Relaxed structures: C2/m Al2O3(100) on Fm-3m CrN(100)

1 cell of Al2O3(100) on 1 of CrN(100), with [010] along [011]; the film is strained by +2.8% and +2.8% in the plane and −2.6% along its normal. The learned potential PET-MAD placed the film on the substrate, for up to three pairs of terminations. DFT then relaxed up to 6 Å on each side of the interface, with the rest of the substrate held and the rest of the film rigid, and the same atoms of each slab alone.

The interface (16 Al, 22 Cr, 22 N and 24 O atoms), relaxed in r2SCAN+rVV10:
84
Lattice="2.9853 0 0 0 5.7655 0 0 0 57.6" pbc="T T F"
N 1.493 0.397 7.298
Cr 0 1.839 7.298
N 1.493 3.28 7.298
Cr 0 4.721 7.298
Cr 1.493 0.502 9.37
N 0 1.943 9.37
Cr 1.493 3.385 9.37
N 0 4.826 9.37
N 1.493 0.606 11.442
Cr 0 2.048 11.442
N 1.493 3.489 11.442
Cr 0 4.93 11.442
Cr 1.493 0.711 13.515
N 0 2.152 13.515
Cr 1.493 3.593 13.515
N 0 5.035 13.515
N 1.493 0.815 15.587
Cr 0 2.256 15.587
N 1.493 3.698 15.587
Cr 0 5.139 15.587
Cr 1.493 0.919 17.659
N 0 2.361 17.659
Cr 1.493 3.802 17.659
N 0 5.244 17.659
N 1.493 1.024 19.732
Cr 0 2.465 19.732
N 1.493 3.906 19.732
Cr 0 5.348 19.732
Cr 1.493 1.128 21.804
N 0 2.57 21.804
Cr 1.493 4.011 21.804
N 0 5.452 21.804
N 1.493 1.232 23.849
Cr 0 2.672 23.87
N 1.493 4.115 23.884
Cr 0 5.558 23.865
Cr 1.493 1.333 25.93
N 0 2.774 25.934
Cr 1.493 4.222 25.949
N 0 5.65 25.944
Cr 0 0.07 27.954
N 1.493 1.453 27.955
Cr 0 2.862 27.962
N 1.493 4.33 28.076
O 0 3.047 30.014
O 0 5.615 30.018
Al 1.493 4.327 30.059
Al 0 1.449 30.819
O 1.493 1.466 31.756
O 1.493 4.31 31.927
Al 0 4.335 32.876
O 0 0.17 33.642
Al 1.493 1.354 33.598
O 0 2.748 33.754
O 1.493 1.533 35.484
Al 0.001 2.925 35.65
O 1.493 4.114 35.613
Al 1.493 5.721 36.365
O 0 0.017 37.307
O 0.001 2.798 37.491
Al 1.494 2.859 38.433
Al 0 5.655 39.147
O 1.493 4.468 39.184
O 1.494 1.28 39.312
O 0 0.068 41.036
Al 1.493 1.461 41.202
O 0.001 2.649 41.164
Al 0 4.256 41.917
O 1.493 4.318 42.858
O 1.494 1.333 43.042
Al 0.001 1.394 43.984
O 0.001 3.003 44.735
Al 1.493 4.19 44.699
O 0.002 5.581 44.864
O 1.492 4.363 46.583
O 1.493 1.148 46.687
Al 0.001 5.739 46.777
Al 1.494 2.76 47.403
O 0.002 2.798 48.327
O 0.002 5.631 48.644
Al 1.494 5.647 49.617
Al 0.001 2.773 50.136
O 1.494 1.534 50.364
O 1.493 4.002 50.388

The strained slab of C2/m Al2O3(100) alone (16 Al and 24 O atoms), relaxed in r2SCAN+rVV10:
40
Lattice="2.9853 0 0 0 5.7655 0 0 0 33.6" pbc="T T F"
O 0.001 3.084 6.59
O 0.001 5.558 6.615
Al 1.494 4.316 6.837
Al 0.001 1.444 7.362
O 1.493 1.461 8.335
O 1.494 4.292 8.644
Al 0.001 4.331 9.57
Al 1.494 1.351 10.202
O 0.001 0.178 10.28
O 0.001 2.727 10.387
O 1.493 1.511 12.11
O 1.494 4.092 12.239
Al 0.002 2.903 12.276
Al 1.494 5.699 12.991
O 0.001 5.761 13.933
O 0.002 2.776 14.117
Al 1.495 2.837 15.059
O 1.494 4.446 15.81
Al 0.001 5.633 15.773
O 1.495 1.258 15.938
O 0.001 0.046 17.662
Al 1.494 1.439 17.828
O 0.002 2.627 17.791
Al 0.001 4.235 18.543
O 1.494 4.296 19.485
O 1.495 1.311 19.668
Al 0.002 1.372 20.611
Al 1.493 4.168 21.325
O 0.002 2.981 21.361
O 0.003 5.559 21.49
O 1.493 4.341 23.209
O 1.494 1.126 23.313
Al 0.002 5.717 23.403
Al 1.495 2.739 24.029
O 0.002 2.776 24.953
O 0.002 5.609 25.27
Al 1.495 5.625 26.243
Al 0.002 2.751 26.762
O 1.495 1.512 26.99
O 1.494 3.981 27.014
